Relaxed surfaces of Sc7Zr11B34HgBi (P3m1)

Miller indices refer to the conventional cell with roughly a = 3.2 Å, c = 68.1 Å. A slab's termination, or an adsorbate's site, needn't be the most stable one. Unless it was free, the lattice is the bulk crystal's, which may come from another functional.

A (0001) slab (34 B, 1 Bi, 1 Hg, 7 Sc and 11 Zr atoms), relaxed in r2SCAN with the first 48 atoms held:
54
Lattice="3.1691 0 0 -1.5845 2.7445 0 0 0 80.0032" pbc="T T F"
B 1.585 0.915 11.727
B 0 1.83 11.742
Zr 0 0 13.531
B 1.585 0.915 15.304
B 0 1.83 15.307
Zr 0 0 17.071
B 1.585 0.915 18.857
B 0 1.83 18.858
Sc 0 0 20.616
B 1.585 0.915 22.37
B 0 1.83 22.37
Zr 0 0 24.159
B 1.585 0.915 25.927
B 0 1.83 25.927
Zr 0 0 27.692
B 1.585 0.915 29.48
B 0 1.83 29.48
Sc 0 0 31.243
B 1.585 0.915 32.995
B 0 1.83 32.995
Zr 0 0 34.777
B 1.585 0.915 36.56
B 0 1.83 36.561
Sc 0 0 38.312
B 1.585 0.915 40.075
B 0 1.83 40.075
Zr 0 0 41.865
B 1.585 0.915 43.629
B 0 1.83 43.629
Zr 0 0 45.395
B 1.585 0.915 47.185
B 0 1.83 47.186
Sc 0 0 48.94
B 1.585 0.915 50.696
B 0 1.83 50.697
Zr 0 0 52.487
B 1.585 0.915 54.251
B 0 1.83 54.251
Zr 0 0 56.017
B 1.585 0.915 57.807
B 0 1.83 57.807
Sc 0 0 59.56
B 1.585 0.915 61.318
B 0 1.83 61.318
Zr 0 0 63.106
B 1.585 0.915 64.87
B 0 1.83 64.87
Zr 0 0 66.643
Bi 0 1.83 7.458
Sc 0 0 10.072
B 1.585 0.915 68.445
B 0 1.83 68.441
Sc 0 0 70.114
Hg 0 1.83 72.59

A (10-15) slab (136 B, 4 Bi, 4 Hg, 28 Sc and 44 Zr atoms), relaxed in r2SCAN with the first 112 atoms held:
216
Lattice="3.1691 0 0 1.5845 69.454 0 0 0 29.1259" pbc="T T F"
Zr 3.169 2.658 11.897
B 3.169 11.684 11.85
Zr 1.585 17.082 12.005
B 1.585 26.137 11.964
B 1.585 8.06 12.053
Zr 3.169 31.517 12.115
B 3.169 40.537 12.066
B 3.169 22.461 12.156
Zr 1.585 45.932 12.22
B 1.585 54.972 12.176
B 1.585 36.914 12.269
Sc 3.169 60.271 12.311
B 1.585 0.723 12.441
B 3.169 51.31 12.371
Zr 3.169 6.128 12.597
B 3.169 15.171 12.553
B 1.585 11.503 12.747
Sc 1.585 20.563 12.707
B 1.585 29.583 12.658
Zr 3.169 34.978 12.812
B 3.169 44.021 12.768
B 3.169 25.956 12.86
Sc 1.585 49.406 12.921
B 1.585 58.469 12.881
B 1.585 40.356 12.963
B 1.585 4.218 13.145
B 3.169 54.793 13.073
B 3.169 0.528 13.335
Sc 3.169 9.603 13.297
B 3.169 18.654 13.255
B 1.585 14.99 13.45
Zr 1.585 24.027 13.405
B 1.585 33.066 13.36
Sc 3.169 38.453 13.513
B 3.169 47.507 13.471
B 3.169 29.402 13.555
Zr 1.585 52.882 13.621
B 1.585 43.84 13.665
Hg 1.585 62.456 13.684
B 1.585 7.699 13.847
B 3.169 58.297 13.779
B 3.169 22.099 13.949
Sc 3.169 68.185 13.906
B 3.169 4.034 14.041
Zr 3.169 13.076 13.997
Sc 1.585 27.493 14.103
B 1.585 36.553 14.063
B 1.585 18.473 14.152
Zr 3.169 41.93 14.213
B 3.169 50.949 14.165
B 3.169 32.885 14.257
Zr 1.585 56.349 14.32
Bi 1.585 65.477 14.293
B 1.585 47.326 14.368
B 1.585 11.142 14.541
Zr 1.585 2.116 14.588
B 3.169 7.517 14.743
Zr 3.169 16.539 14.695
B 3.169 25.595 14.654
B 1.585 21.918 14.846
Zr 1.585 30.975 14.805
B 1.585 39.994 14.756
Zr 3.169 45.39 14.911
B 3.169 54.43 14.866
B 3.169 36.372 14.96
Sc 1.585 59.729 15.001
B 3.169 0.181 15.131
B 1.585 50.768 15.061
B 1.585 14.628 15.243
Zr 1.585 5.585 15.287
B 3.169 29.04 15.348
B 3.169 10.961 15.437
Sc 3.169 20.021 15.397
Zr 1.585 34.436 15.503
B 1.585 43.479 15.459
B 1.585 25.414 15.551
Sc 3.169 48.864 15.611
B 3.169 57.927 15.571
B 3.169 39.813 15.653
B 3.169 3.675 15.835
B 1.585 54.25 15.763
B 1.585 18.111 15.945
Sc 1.585 9.061 15.988
B 3.169 69.44 16.025
B 3.169 14.448 16.14
Zr 3.169 23.485 16.095
B 3.169 32.524 16.051
B 1.585 28.859 16.245
Sc 1.585 37.911 16.203
B 1.585 46.965 16.161
Zr 3.169 52.339 16.311
B 3.169 43.298 16.356
Hg 3.169 61.913 16.375
B 3.169 7.157 16.537
B 1.585 57.755 16.47
B 1.585 21.557 16.64
Sc 1.585 67.643 16.596
B 1.585 3.492 16.732
Zr 1.585 12.534 16.688
B 3.169 17.931 16.842
Sc 3.169 26.951 16.794
B 3.169 36.01 16.753
B 1.585 32.343 16.947
Zr 1.585 41.388 16.904
B 1.585 50.407 16.855
Zr 3.169 55.807 17.01
Bi 3.169 64.934 16.983
B 3.169 46.784 17.058
B 3.169 10.599 17.231
Zr 3.169 1.573 17.278
B 1.585 25.053 17.344
Zr 1.585 15.997 17.386
B 1.585 59.402 7.849
B 3.169 19.646 8.25
B 3.169 59.307 8.318
B 3.169 48.502 8.468
B 1.585 19.544 8.699
B 1.585 8.697 8.845
B 1.585 48.404 8.917
Zr 1.585 57.303 8.957
B 1.585 37.541 9.061
B 3.169 8.601 9.295
Zr 3.169 17.5 9.32
B 3.169 37.446 9.513
Zr 3.169 46.358 9.536
B 3.169 55.571 9.617
Sc 1.585 60.827 9.623
B 3.169 26.593 9.652
Zr 1.585 6.552 9.917
B 1.585 15.772 9.967
B 3.169 1.149 10.1
Sc 3.169 21.139 10.072
B 1.585 26.499 10.111
Zr 1.585 35.405 10.133
B 1.585 44.626 10.18
B 3.169 58.977 10.185
Sc 3.169 50.006 10.286
B 1.585 55.302 10.349
B 1.585 1.059 10.578
B 3.169 4.845 10.558
B 1.585 19.178 10.556
Sc 1.585 10.202 10.661
B 3.169 15.499 10.71
Zr 3.169 24.512 10.756
B 3.169 33.673 10.771
B 1.585 48.034 10.773
Hg 3.169 63.07 10.796
Sc 1.585 39.05 10.874
B 3.169 44.349 10.922
Zr 3.169 53.44 10.963
B 1.585 58.804 11.076
Bi 3.169 66.06 11.05
B 3.169 8.233 11.157
Sc 1.585 68.612 11.222
B 1.585 4.584 11.324
Zr 1.585 13.636 11.339
B 1.585 22.624 11.306
B 3.169 18.992 11.441
B 3.169 37.083 11.374
Sc 3.169 28.088 11.469
B 1.585 33.393 11.513
B 1.585 51.5 11.522
Zr 1.585 42.488 11.553
B 3.169 47.846 11.656
Zr 3.169 56.898 11.669
B 1.585 6.96 17.385
B 3.169 21.374 17.525
Zr 3.169 30.427 17.453
B 3.169 39.473 17.468
B 1.585 35.821 17.601
Zr 1.585 44.831 17.57
B 1.585 53.929 17.606
Sc 3.169 59.18 17.696
B 3.169 50.238 17.751
B 3.169 69.137 17.852
Zr 3.169 5.012 17.952
B 3.169 14.12 17.988
Sc 1.585 19.426 18.03
B 1.585 10.425 18.125
B 1.585 28.52 18.051
B 3.169 24.889 18.194
Zr 3.169 33.875 18.157
B 3.169 42.971 18.202
Sc 1.585 48.271 18.251
B 1.585 39.284 18.351
B 3.169 53.654 18.352
B 1.585 3.142 18.602
Sc 3.169 8.456 18.618
B 1.585 13.839 18.731
Zr 1.585 23 18.743
B 1.585 68.903 18.701
B 1.585 32.008 18.775
Sc 3.169 37.312 18.836
B 3.169 28.338 18.935
B 1.585 42.692 18.944
Zr 1.585 51.914 18.989
Hg 1.585 61.389 19.228
B 3.169 2.828 19.342
Zr 3.169 12.101 19.366
B 3.169 21.014 19.385
Sc 1.585 26.375 19.425
Sc 3.169 67.14 19.383
B 3.169 31.731 19.51
Zr 3.169 40.963 19.589
B 3.169 49.876 19.611
B 1.585 20.92 19.845
Zr 1.585 1.103 19.907
B 1.585 10.058 19.983
B 1.585 49.78 20.064
Zr 1.585 30.011 20.16
B 1.585 38.915 20.207
Bi 1.585 64.556 20.193
B 3.169 9.961 20.433
B 3.169 38.818 20.656
B 3.169 27.974 20.793
B 1.585 27.873 21.243

A (01-17) slab (136 B, 4 Bi, 4 Hg, 28 Sc and 44 Zr atoms), relaxed in r2SCAN with the first 107 atoms held:
216
Lattice="3.1691 0 0 -1.5845 70.7434 0 0 0 28.5984" pbc="T T F"
B 0 12.917 11.731
B 0 53.384 11.719
B 1.585 9.251 11.815
B 1.585 49.713 11.804
Sc 0 25.831 11.889
Sc 0 66.2 11.905
B 0 38.745 12.047
B 1.585 42.417 11.962
Sc 1.585 14.858 12.134
Sc 1.585 55.32 12.123
Hg 1.585 68.77 12.13
B 0 31.445 12.206
B 1.585 27.765 12.294
Sc 0 3.971 12.354
Sc 0 44.353 12.366
B 1.585 60.927 12.442
B 0 16.794 12.538
B 1.585 20.466 12.452
B 0 57.26 12.526
Sc 1.585 33.38 12.611
B 0 9.497 12.696
B 0 49.962 12.685
B 1.585 5.821 12.783
B 1.585 46.293 12.769
Zr 0 62.882 12.841
Zr 0 22.413 12.854
B 1.585 38.994 12.928
B 0 35.325 13.012
Zr 1.585 11.446 13.097
Zr 1.585 51.91 13.086
B 1.585 24.383 13.248
B 0 28.014 13.174
B 1.585 64.857 13.235
Zr 0 40.942 13.329
B 1.585 17.043 13.418
B 1.585 57.509 13.407
B 0 13.415 13.492
B 0 53.881 13.48
Zr 1.585 29.978 13.571
B 0 46.541 13.65
B 0 6.055 13.667
B 1.585 42.914 13.723
Zr 0 19.014 13.813
Zr 0 59.477 13.802
Bi 1.585 1.738 13.935
B 1.585 35.573 13.893
B 0 31.943 13.967
Zr 1.585 48.512 14.044
Zr 1.585 8.039 14.058
B 0 24.631 14.129
B 0 65.114 14.113
B 1.585 20.963 14.213
B 1.585 61.424 14.203
Zr 0 37.544 14.287
B 1.585 13.662 14.372
B 0 50.459 14.446
B 1.585 54.13 14.36
B 0 9.997 14.456
Sc 1.585 26.576 14.531
Sc 1.585 66.945 14.546
B 0 43.162 14.603
B 1.585 39.491 14.689
Sc 0 15.604 14.775
B 1.585 32.191 14.847
Sc 0 56.065 14.765
Hg 0 69.516 14.772
B 0 28.511 14.935
Sc 1.585 4.716 14.995
Sc 1.585 45.099 15.007
B 0 21.211 15.094
B 0 61.673 15.083
B 1.585 17.54 15.179
B 1.585 58.006 15.168
B 1.585 10.242 15.337
Sc 0 34.125 15.252
B 1.585 50.707 15.326
B 0 6.566 15.424
B 0 47.038 15.411
Zr 1.585 23.158 15.495
Zr 1.585 63.627 15.483
B 0 39.739 15.569
Zr 0 12.191 15.738
B 1.585 36.071 15.654
Zr 0 52.655 15.727
B 1.585 28.759 15.816
B 0 25.128 15.89
B 0 65.602 15.876
Zr 1.585 41.687 15.97
B 0 58.254 16.048
B 1.585 14.16 16.133
B 0 17.788 16.06
B 1.585 54.627 16.121
Zr 0 30.723 16.212
B 1.585 6.8 16.308
B 1.585 47.286 16.291
B 0 43.659 16.364
Zr 1.585 60.223 16.443
Zr 1.585 19.759 16.454
B 0 36.319 16.534
Bi 0 2.483 16.576
B 1.585 32.688 16.608
Zr 0 8.785 16.699
Zr 0 49.258 16.686
B 1.585 25.377 16.77
B 0 62.169 16.845
B 1.585 65.859 16.754
B 0 21.708 16.855
B 1.585 4.505 7.824
B 0 4.612 8.284
B 0 12.117 8.563
Zr 0 17.605 8.62
B 0 52.59 8.561
Zr 1.585 6.668 8.782
B 1.585 41.597 8.796
Zr 1.585 47.074 8.854
B 1.585 12.23 9.02
B 1.585 19.353 9.049
B 1.585 52.698 9.01
B 0 30.573 9.057
Zr 0 36.098 9.095
B 0 8.414 9.318
B 0 41.709 9.253
B 0 48.802 9.287
Sc 0 14.254 9.53
B 1.585 30.699 9.51
B 1.585 37.834 9.529
Sc 0 54.792 9.463
Sc 1.585 3.173 9.694
B 0 19.721 9.761
Sc 1.585 43.731 9.768
B 1.585 16.13 9.949
B 1.585 8.733 10.043
Sc 0 32.726 10.002
B 1.585 49.159 10.02
B 0 5.079 10.134
B 1.585 56.495 10.082
Zr 1.585 21.699 10.205
B 0 45.612 10.18
B 0 38.182 10.264
Zr 0 10.661 10.44
B 1.585 34.639 10.417
Zr 0 51.098 10.422
B 0 23.489 10.72
Zr 1.585 40.133 10.667
Bi 0 0.81 10.788
B 0 16.364 10.789
B 1.585 53.166 10.837
B 0 56.813 10.767
B 1.585 12.701 10.852
B 0 64.194 10.911
B 1.585 5.33 11.003
Zr 0 29.213 10.98
B 1.585 45.847 11.022
B 0 42.19 11.083
Zr 1.585 18.281 11.231
Zr 1.585 58.793 11.167
B 1.585 31.218 11.333
B 0 34.867 11.26
B 1.585 64.329 11.4
Zr 0 7.273 11.463
B 1.585 23.852 11.469
Zr 0 47.767 11.471
B 0 20.236 11.563
Zr 1.585 36.792 11.713
B 0 60.566 11.68
Zr 1.585 38.36 16.95
B 0 14.359 16.982
B 0 54.859 16.975
Sc 0 27.339 17.12
B 1.585 51.25 17.139
B 1.585 10.734 17.167
B 1.585 43.864 17.21
Sc 0 67.706 17.243
Sc 1.585 16.234 17.392
B 0 32.911 17.441
B 0 40.297 17.383
Sc 1.585 56.824 17.426
Hg 1.585 70.243 17.509
B 1.585 22.08 17.617
B 1.585 29.258 17.584
Sc 0 45.739 17.618
Sc 0 5.502 17.684
B 1.585 62.413 17.735
B 0 58.792 17.828
B 0 11.096 17.894
B 0 18.244 17.896
Sc 1.585 34.78 17.85
B 0 51.6 17.884
Zr 0 23.856 18.123
B 1.585 40.647 18.131
B 1.585 47.747 18.127
Zr 0 64.385 18.079
Zr 1.585 12.866 18.31
Zr 1.585 53.36 18.302
B 1.585 18.357 18.359
B 0 29.481 18.448
B 0 36.795 18.364
B 1.585 25.845 18.532
Zr 0 42.394 18.547
B 0 47.862 18.591
B 1.585 59.163 18.574
B 1.585 66.304 18.557
Zr 1.585 31.484 18.8
B 1.585 36.908 18.825
Zr 0 60.946 19.095
B 0 26.177 19.198
B 0 66.576 19.396
B 1.585 62.921 19.545
Bi 1.585 3.586 19.609
Sc 1.585 27.901 19.815
Sc 1.585 68.384 19.919
Hg 1.585 0.304 20.284
B 0 29.992 20.276
B 0 63.288 20.253
B 1.585 30.108 20.72
Zr 1.585 65.034 20.706

A (10-19) slab (136 B, 4 Bi, 4 Hg, 28 Sc and 44 Zr atoms), relaxed in r2SCAN with the first 134 atoms held:
216
Lattice="3.1691 0 0 1.5845 72.4269 0 0 0 29.8645" pbc="T T F"
Zr 1.585 10.98 11.687
Zr 3.169 3.38 11.849
B 1.585 16.605 11.781
B 1.585 54.242 11.811
B 3.169 8.986 11.937
Sc 1.585 59.773 11.872
B 3.169 46.666 11.982
B 1.585 1.41 12.108
B 1.585 39.046 12.137
Zr 3.169 52.271 12.069
Zr 1.585 44.671 12.232
B 3.169 57.907 12.168
B 3.169 31.466 12.307
B 1.585 50.279 12.32
Sc 3.169 37.083 12.398
B 1.585 23.885 12.476
B 3.169 42.699 12.49
B 3.169 16.294 12.642
Zr 1.585 29.496 12.565
Zr 3.169 21.897 12.728
B 1.585 35.122 12.66
B 1.585 8.673 12.797
B 3.169 27.502 12.815
Zr 1.585 14.3 12.892
B 3.169 1.095 12.967
B 1.585 19.91 12.98
B 1.585 57.603 13.03
Sc 3.169 6.713 13.059
B 3.169 12.329 13.15
B 3.169 49.967 13.18
Zr 3.169 71.544 13.222
B 1.585 4.749 13.319
B 1.585 42.387 13.349
Zr 3.169 55.596 13.276
Sc 1.585 48.002 13.44
B 3.169 34.809 13.52
B 1.585 53.617 13.531
B 1.585 69.55 13.472
Zr 3.169 40.417 13.608
Hg 3.169 61.729 13.554
B 1.585 27.189 13.675
B 3.169 46.042 13.702
B 3.169 19.597 13.84
Zr 1.585 32.814 13.769
Sc 3.169 25.22 13.934
B 1.585 38.422 13.857
B 1.585 12.017 14.01
B 3.169 30.842 14.027
Sc 1.585 17.639 14.103
B 3.169 4.436 14.179
B 1.585 23.262 14.196
Zr 3.169 10.044 14.267
B 3.169 69.224 14.327
Zr 1.585 2.444 14.429
B 3.169 15.669 14.361
B 3.169 53.306 14.391
B 1.585 8.05 14.517
Sc 3.169 58.837 14.452
B 1.585 45.73 14.562
Zr 1.585 51.335 14.649
Bi 3.169 64.626 14.605
Sc 1.585 67.362 14.625
B 3.169 0.474 14.688
B 3.169 38.11 14.717
B 1.585 56.971 14.747
Zr 3.169 43.735 14.812
B 1.585 30.53 14.887
B 3.169 49.343 14.9
Sc 1.585 36.147 14.978
B 3.169 22.949 15.056
Zr 3.169 28.56 15.145
B 1.585 41.763 15.069
B 1.585 15.358 15.221
B 3.169 34.186 15.24
Zr 1.585 20.961 15.308
B 3.169 7.737 15.376
B 1.585 26.566 15.395
B 1.585 0.159 15.547
Zr 3.169 13.364 15.472
Sc 1.585 5.777 15.638
B 3.169 18.974 15.56
B 3.169 56.667 15.61
B 1.585 11.393 15.73
B 1.585 49.031 15.76
Zr 1.585 70.608 15.802
B 3.169 3.813 15.899
B 3.169 41.451 15.929
Zr 1.585 54.66 15.856
Sc 3.169 47.066 16.02
B 1.585 33.873 16.1
B 3.169 52.681 16.111
Hg 1.585 60.793 16.134
B 3.169 68.614 16.052
Zr 1.585 39.481 16.188
B 3.169 26.254 16.255
Zr 3.169 31.879 16.349
B 1.585 45.107 16.282
B 1.585 18.661 16.42
B 3.169 37.486 16.437
Sc 1.585 24.284 16.514
B 3.169 11.081 16.59
B 1.585 29.906 16.607
Sc 3.169 16.703 16.683
B 1.585 3.5 16.759
Zr 1.585 9.108 16.847
B 3.169 22.326 16.776
B 1.585 14.733 16.941
B 1.585 68.288 16.907
Zr 3.169 1.508 17.009
B 1.585 52.37 16.971
Sc 1.585 57.901 17.031
B 3.169 7.114 17.097
B 3.169 44.794 17.142
Zr 3.169 50.399 17.229
Bi 1.585 63.69 17.185
Sc 3.169 66.426 17.205
B 1.585 37.174 17.297
B 3.169 56.035 17.327
B 3.169 71.965 17.268
Zr 1.585 42.799 17.392
B 3.169 29.594 17.467
B 1.585 48.407 17.48
B 1.585 22.013 17.636
Sc 3.169 35.211 17.558
B 3.169 40.827 17.649
Zr 1.585 27.624 17.725
B 3.169 14.422 17.801
Zr 3.169 20.025 17.888
B 1.585 6.801 17.956
B 3.169 25.63 17.975
Zr 1.585 12.428 18.051
B 1.585 18.038 18.14
B 1.585 71.65 18.127
B 1.585 55.731 18.19
B 1.585 36.832 7.867
B 3.169 36.673 8.296
Sc 1.585 49.787 8.341
Zr 1.585 34.559 8.617
B 3.169 48.042 8.753
B 3.169 32.768 9.005
B 1.585 47.627 9.409
B 3.169 17.392 9.559
Zr 3.169 45.608 9.642
Zr 1.585 53.151 9.563
B 1.585 32.374 9.686
B 3.169 51.215 9.784
Sc 1.585 38.066 9.884
B 1.585 58.664 9.905
B 1.585 17.231 9.993
Zr 3.169 30.374 9.974
B 1.585 43.773 10.003
B 3.169 36.043 10.082
Zr 3.169 15.123 10.309
B 1.585 28.565 10.363
B 3.169 58.495 10.375
Sc 1.585 7.57 10.519
B 1.585 50.918 10.604
B 1.585 13.312 10.68
B 3.169 43.353 10.703
Zr 1.585 56.47 10.704
B 3.169 5.795 10.907
B 1.585 35.725 10.923
Sc 3.169 48.958 10.932
Zr 1.585 41.387 11.049
B 3.169 54.506 10.959
B 3.169 28.153 11.087
B 1.585 46.954 11.125
Zr 3.169 33.753 11.231
Sc 1.585 26.104 11.308
B 3.169 39.367 11.326
B 3.169 12.926 11.373
B 1.585 31.755 11.438
B 1.585 5.386 11.574
Sc 3.169 18.61 11.577
B 3.169 24.267 11.805
B 3.169 48.214 18.007
Sc 3.169 4.767 18.251
Zr 3.169 69.653 18.341
B 3.169 10.493 18.355
B 1.585 40.455 18.374
Zr 3.169 53.779 18.402
B 1.585 2.774 18.488
B 1.585 25.245 18.637
B 1.585 67.689 18.657
Zr 3.169 38.673 18.775
B 1.585 51.787 18.783
Hg 3.169 59.841 18.75
B 1.585 10.11 19.05
B 3.169 17.734 18.999
Sc 3.169 23.43 19.135
B 1.585 36.577 19.111
B 3.169 2.362 19.218
Sc 1.585 15.725 19.205
B 1.585 21.404 19.349
B 3.169 51.599 19.252
Zr 3.169 8.32 19.43
B 3.169 67.345 19.492
Zr 1.585 0.572 19.61
B 3.169 36.428 19.559
Sc 3.169 56.965 19.615
B 1.585 6.237 19.774
Sc 1.585 65.406 19.762
B 1.585 70.982 19.9
B 3.169 21.018 20.069
B 3.169 6.084 20.224
Bi 3.169 62.61 20.199
Zr 1.585 19.248 20.476
B 3.169 70.553 20.587
B 3.169 17.117 20.786
Zr 1.585 68.735 20.967
B 1.585 16.964 21.218
B 3.169 66.718 21.201
Hg 1.585 58.909 21.522
B 1.585 66.343 21.891
Sc 3.169 64.801 22.672
Bi 1.585 62.079 23.251

A (10-15) slab (136 B, 4 Bi, 4 Hg, 28 Sc and 44 Zr atoms), relaxed in r2SCAN with the first 122 atoms held:
216
Lattice="3.1691 0 0 1.5845 69.454 0 0 0 29.49" pbc="T T F"
Zr 1.585 33.144 11.741
B 1.585 24.087 11.782
Zr 3.169 47.559 11.846
B 3.169 56.599 11.802
B 3.169 38.541 11.895
Sc 1.585 61.898 11.937
B 1.585 52.937 11.997
B 3.169 2.35 12.067
Zr 1.585 7.754 12.223
B 1.585 16.797 12.179
Sc 3.169 22.19 12.332
B 3.169 31.209 12.284
B 3.169 13.13 12.373
Zr 1.585 36.605 12.438
B 1.585 45.648 12.394
B 1.585 27.583 12.486
Sc 3.169 51.033 12.546
B 3.169 60.096 12.507
B 3.169 41.982 12.589
B 1.585 56.419 12.699
B 3.169 5.844 12.771
Sc 1.585 11.23 12.923
B 1.585 20.28 12.881
B 1.585 2.155 12.96
Zr 3.169 25.654 13.031
B 3.169 34.693 12.986
B 3.169 16.617 13.076
Sc 1.585 40.08 13.138
B 1.585 49.134 13.097
B 1.585 31.028 13.181
Zr 3.169 54.508 13.247
B 3.169 45.467 13.291
Hg 3.169 64.082 13.31
B 1.585 59.924 13.405
Sc 3.169 0.358 13.531
B 3.169 9.326 13.473
Zr 1.585 14.703 13.623
B 1.585 23.726 13.575
B 1.585 5.661 13.667
Sc 3.169 29.12 13.729
B 3.169 38.179 13.689
B 3.169 20.1 13.778
Zr 1.585 43.557 13.839
B 1.585 52.576 13.79
B 1.585 34.512 13.883
Zr 3.169 57.976 13.946
Bi 3.169 67.103 13.919
B 3.169 48.953 13.994
Zr 3.169 3.742 14.214
B 3.169 12.768 14.166
Zr 1.585 18.166 14.321
B 1.585 27.222 14.28
B 1.585 9.144 14.369
Zr 3.169 32.602 14.431
B 3.169 41.621 14.382
B 3.169 23.545 14.472
Zr 1.585 47.017 14.537
B 1.585 56.057 14.492
B 1.585 37.998 14.585
Sc 3.169 61.356 14.627
B 3.169 52.395 14.687
B 1.585 1.808 14.757
Zr 3.169 7.212 14.913
B 3.169 16.255 14.869
Sc 1.585 21.647 15.023
B 1.585 30.667 14.974
B 1.585 12.587 15.063
Zr 3.169 36.063 15.128
B 3.169 45.105 15.085
B 3.169 27.041 15.176
Sc 1.585 50.491 15.237
B 1.585 59.554 15.197
B 1.585 41.44 15.279
B 3.169 55.877 15.389
B 1.585 5.302 15.461
Sc 3.169 10.688 15.613
B 3.169 19.738 15.571
B 3.169 1.613 15.651
Zr 1.585 25.112 15.721
B 1.585 34.151 15.676
B 1.585 16.074 15.766
Sc 3.169 39.538 15.829
B 3.169 48.592 15.787
B 3.169 30.486 15.871
Zr 1.585 53.966 15.937
B 1.585 44.924 15.981
Hg 1.585 63.54 16
B 3.169 59.382 16.095
B 1.585 8.784 16.163
Sc 3.169 69.269 16.222
Zr 3.169 14.161 16.314
B 3.169 23.184 16.266
B 3.169 5.119 16.357
Sc 1.585 28.577 16.419
B 1.585 37.637 16.379
B 1.585 19.558 16.468
Zr 3.169 43.014 16.53
B 3.169 52.033 16.481
B 3.169 33.97 16.573
Zr 1.585 57.434 16.636
Bi 1.585 66.561 16.609
B 1.585 48.411 16.684
Zr 1.585 3.2 16.904
B 1.585 12.226 16.857
Zr 3.169 17.624 17.011
B 3.169 26.679 16.97
B 3.169 8.602 17.06
Zr 1.585 32.06 17.121
B 1.585 41.079 17.073
B 1.585 23.003 17.162
Zr 3.169 46.475 17.227
B 3.169 55.515 17.183
B 3.169 37.456 17.276
Sc 1.585 60.814 17.317
B 3.169 1.265 17.447
B 1.585 51.853 17.378
Zr 1.585 6.67 17.603
B 1.585 15.713 17.56
Sc 3.169 21.105 17.713
B 3.169 30.125 17.665
B 3.169 12.045 17.754
B 1.585 44.563 17.775
B 1.585 21.267 7.883
B 1.585 50.127 8.092
B 3.169 21.166 8.333
B 3.169 10.308 8.475
B 3.169 50.028 8.541
B 3.169 39.177 8.692
B 1.585 10.215 8.921
Zr 1.585 19.13 8.966
B 1.585 39.082 9.143
Zr 1.585 47.984 9.162
B 1.585 28.22 9.281
Zr 3.169 8.16 9.538
B 3.169 17.409 9.615
Sc 1.585 22.765 9.701
B 3.169 28.126 9.741
Zr 3.169 37.037 9.76
B 3.169 46.252 9.806
Sc 1.585 51.622 9.91
B 1.585 6.442 10.184
B 3.169 20.802 10.191
B 1.585 60.517 10.156
Sc 3.169 11.824 10.289
B 1.585 17.131 10.35
Zr 1.585 26.14 10.383
B 1.585 35.302 10.396
B 3.169 49.66 10.397
Sc 3.169 40.683 10.507
B 1.585 45.976 10.549
B 3.169 60.418 10.647
Zr 1.585 55.018 10.65
B 1.585 9.855 10.775
B 3.169 6.152 10.93
B 3.169 24.25 10.932
Zr 3.169 15.265 10.97
B 1.585 38.716 11.001
B 1.585 20.62 11.075
Sc 1.585 29.715 11.096
B 3.169 35.021 11.138
B 3.169 53.141 11.143
Zr 3.169 44.116 11.181
B 1.585 49.473 11.282
Zr 1.585 58.468 11.275
Zr 1.585 4.206 11.522
B 1.585 13.318 11.525
B 3.169 27.766 11.6
B 3.169 9.664 11.657
Zr 3.169 18.713 11.673
B 1.585 42.173 11.742
B 1.585 26.518 17.818
Zr 1.585 35.504 17.788
Sc 3.169 49.879 17.86
B 3.169 59.029 17.899
B 3.169 40.91 17.968
B 1.585 55.375 18.091
B 3.169 4.758 18.228
B 1.585 1.063 18.342
Sc 1.585 10.098 18.254
B 3.169 15.461 18.335
Zr 3.169 24.638 18.372
B 3.169 33.64 18.417
Sc 1.585 38.943 18.467
B 1.585 29.955 18.56
B 3.169 44.314 18.553
Zr 3.169 53.445 18.646
Hg 3.169 62.996 18.72
B 1.585 58.894 18.771
Sc 1.585 68.645 18.9
B 1.585 4.436 18.974
Zr 1.585 13.741 18.988
B 1.585 22.673 19.035
Sc 3.169 27.999 19.051
B 1.585 33.365 19.16
Zr 1.585 42.594 19.205
B 1.585 51.424 19.22
Zr 3.169 56.961 19.29
B 3.169 22.591 19.508
Zr 3.169 2.665 19.604
B 3.169 11.697 19.614
B 3.169 51.336 19.702
Bi 3.169 65.947 19.747
Zr 3.169 31.633 19.8
B 3.169 40.549 19.828
B 1.585 55.049 19.966
Sc 3.169 60.296 20.016
B 1.585 0.698 20.125
B 1.585 11.605 20.068
B 1.585 40.454 20.279
B 1.585 29.592 20.42
B 3.169 54.935 20.459
B 3.169 0.432 20.865
B 3.169 29.492 20.87
Hg 1.585 62.513 21.618
Sc 3.169 68.475 21.864
Bi 1.585 65.858 22.845
